Relaxed surfaces of Y4N2SeS2 (C2/m)

Miller indices refer to the conventional cell with roughly a = 13.0 Å, b = 3.9 Å, c = 10.0 Å, beta = 128.2°. A slab's termination, or an adsorbate's site, needn't be the most stable one. Unless it was free, the lattice is the bulk crystal's, which may come from another functional.

A (31-2) slab (8 N, 8 S, 4 Se and 16 Y atoms), relaxed in r2SCAN:
36
Lattice="8.102 0 0 -1.1389 8.6208 0 0 0 24.9043" pbc="T T F"
N 3.033 5.059 7.983
Se -0.251 6.097 7.975
S 2.191 1.102 8.103
Y 1.447 3.691 8.211
S 6.687 2.537 8.326
Y 2.517 7.229 8.307
Y 6.444 8.58 8.348
Y 5.096 5.145 8.53
N 4.718 7.372 8.857
N 2.08 7.44 10.503
S 1.288 3.604 10.916
Y 0.415 6.165 10.941
Y 2.737 1.058 10.985
Y 6.531 2.419 11.016
Y 4.221 7.596 11.146
Se -1.134 8.6 11.08
S 5.655 5.003 11.223
N 4.881 1.166 11.613
N 2.304 1.298 13.291
S 0.391 6.081 13.681
Se 7.18 2.485 13.824
Y 1.826 3.488 13.758
Y 0.654 0.044 13.888
Y 4.449 1.406 13.919
Y 5.632 4.919 13.963
S 4.759 7.481 13.989
N 3.966 3.644 14.402
N 1.329 3.712 16.047
Y 0.95 5.94 16.374
Y 7.704 2.504 16.556
Y 3.529 3.856 16.598
S -0.641 8.547 16.578
Y 4.6 7.393 16.693
S 4.995 1.361 16.801
Se 6.297 4.987 16.93
N 3.013 6.025 16.922

A (001) slab (8 N, 8 S, 4 Se and 16 Y atoms), relaxed in r2SCAN:
36
Lattice="6.7754 0 0 2.1924 7.3899 0 0 0 31.028" pbc="T T F"
Se 2.684 7.246 7.59
Y 2.339 1.224 9.077
Y 3.5 5.118 9.082
S 4.599 2.68 9.268
S 5.534 6.43 10.154
Y 5.94 0.253 10.319
N 0.917 1.83 10.508
N 1.955 5.359 10.496
Y 6.923 3.976 10.557
N 6.151 0.19 12.59
Y 1.154 1.653 12.729
N 7.208 3.891 12.71
Y 2.256 5.378 12.726
S 3.576 2.966 13.78
S 4.638 6.658 13.905
Y 4.799 0.582 14.237
Y 5.883 4.289 14.353
Se 7.031 1.913 15.516
Se 8.148 5.644 15.512
Y 2.52 3.269 16.675
Y 3.605 6.976 16.791
S 3.765 0.9 17.123
S 4.827 4.591 17.248
Y 6.147 2.18 18.302
N 1.195 3.666 18.318
Y 7.249 5.905 18.299
N 2.253 7.368 18.438
N 6.448 2.199 20.532
Y 1.48 3.582 20.471
N 7.486 5.727 20.52
Y 2.463 7.304 20.709
S 2.869 1.128 20.875
S 3.804 4.878 21.76
Y 4.903 2.44 21.946
Y 6.065 6.333 21.951
Se 5.72 0.311 23.438

A (201) slab (6 N, 6 S, 3 Se and 12 Y atoms), relaxed in r2SCAN:
27
Lattice="3.8541 0 0 1.9271 14.9348 0 0 0 24.5283" pbc="T T F"
N 1.927 12.809 7.664
Y 3.854 11.802 8.05
S 1.927 9.497 8.51
Se 1.927 5.533 8.573
Y 3.854 7.769 8.998
S 1.927 1.71 9.151
Y 3.854 3.513 9.204
Y 1.927 14.217 9.196
N 3.854 13.111 9.94
N 3.854 7.338 11.096
Y 1.927 6.22 11.689
S 3.854 3.981 11.827
Y 3.854 12.866 11.982
Se 0 0 12.264
Y 1.927 2.069 12.546
S 1.927 10.954 12.701
Y 3.854 8.714 12.839
N 1.927 7.597 13.432
N 1.927 1.824 14.588
Y 3.854 0.718 15.332
Y 1.927 11.422 15.324
S 3.854 13.225 15.377
Y 1.927 7.166 15.531
S 3.854 5.437 16.018
Se 3.854 9.402 15.955
Y 1.927 3.133 16.478
N 3.854 2.125 16.864

A (101) slab (20 N, 20 S, 10 Se and 40 Y atoms), relaxed in r2SCAN:
90
Lattice="7.7083 0 0 0 20.741 0 0 0 27.6142" pbc="T T F"
Se 7.707 0.524 7.291
S 3.853 3.991 7.493
N 0.002 7.47 7.77
N 3.853 7.465 7.802
Y 1.927 6.417 7.993
Y 5.783 6.418 7.989
Y 1.818 2.413 8.146
Y 5.888 2.414 8.147
S -0.001 4.233 8.591
Y 3.859 8.539 9.578
Y 7.704 8.54 9.566
S 1.927 10.974 9.901
S 5.781 10.976 9.873
Se 1.927 14.841 9.858
Se 5.781 14.845 9.857
N 2.019 1.44 10.044
N 5.689 1.441 10.046
N 1.921 7.36 10.105
N 5.788 7.358 10.095
Y 3.859 12.725 10.164
Y 7.703 12.725 10.165
Y 0 0.246 10.282
Y 3.854 0.22 10.554
S 1.927 18.758 10.564
S 5.781 18.758 10.564
Y 0.001 16.932 10.652
Y 3.854 16.926 10.654
Y 1.916 2.561 11.976
Y 5.792 2.559 11.979
Y 1.925 6.643 12.071
Y 5.786 6.624 12.067
N 0 1.27 12.342
S 3.849 4.714 12.289
S 0.008 4.734 12.435
N 3.854 1.269 12.464
Se 3.871 8.779 12.647
Se 7.692 8.787 12.642
N 0 16.16 12.633
N 3.854 16.158 12.634
S 3.855 12.755 12.829
S 7.707 12.756 12.83
Y 1.926 14.948 13.032
Y 5.782 14.949 13.031
Y 1.928 10.718 13.129
Y 5.781 10.743 13.256
Y 0.001 0.686 14.358
Y 3.853 0.711 14.486
Y -0.001 17.22 14.583
Y 3.855 17.222 14.582
S 1.926 19.415 14.785
S 5.782 19.414 14.784
Se 1.91 2.649 14.967
Se 5.798 2.642 14.972
N 1.927 16.012 14.98
N 5.781 16.01 14.981
N 1.927 10.16 15.15
S 5.773 6.695 15.18
S 1.933 6.715 15.325
N 5.782 10.159 15.272
Y 3.857 4.786 15.543
Y 7.703 4.805 15.548
Y 3.865 8.868 15.638
Y 7.697 8.87 15.635
S 0 13.412 17.05
Y 1.928 15.244 16.96
Y 5.781 15.238 16.962
Y 1.927 11.209 17.06
S 3.854 13.411 17.05
Y 5.781 11.183 17.332
Y 5.786 19.445 17.449
N 3.86 4.069 17.509
N 7.701 4.071 17.519
Y 1.922 19.445 17.45
N 0.092 9.988 17.568
N 3.762 9.989 17.57
S 0 0.453 17.741
S 3.854 0.455 17.714
Se 0 17.325 17.757
Se 3.854 17.329 17.756
Y 1.922 2.89 18.036
Y 5.785 2.889 18.049
S 5.782 7.196 19.023
Y 3.963 9.016 19.469
Y 7.601 9.015 19.467
Y 3.855 5.012 19.621
Y 7.707 5.011 19.625
N 1.928 3.964 19.812
N 5.779 3.959 19.844
S 1.928 7.438 20.121
Se 5.783 10.905 20.323
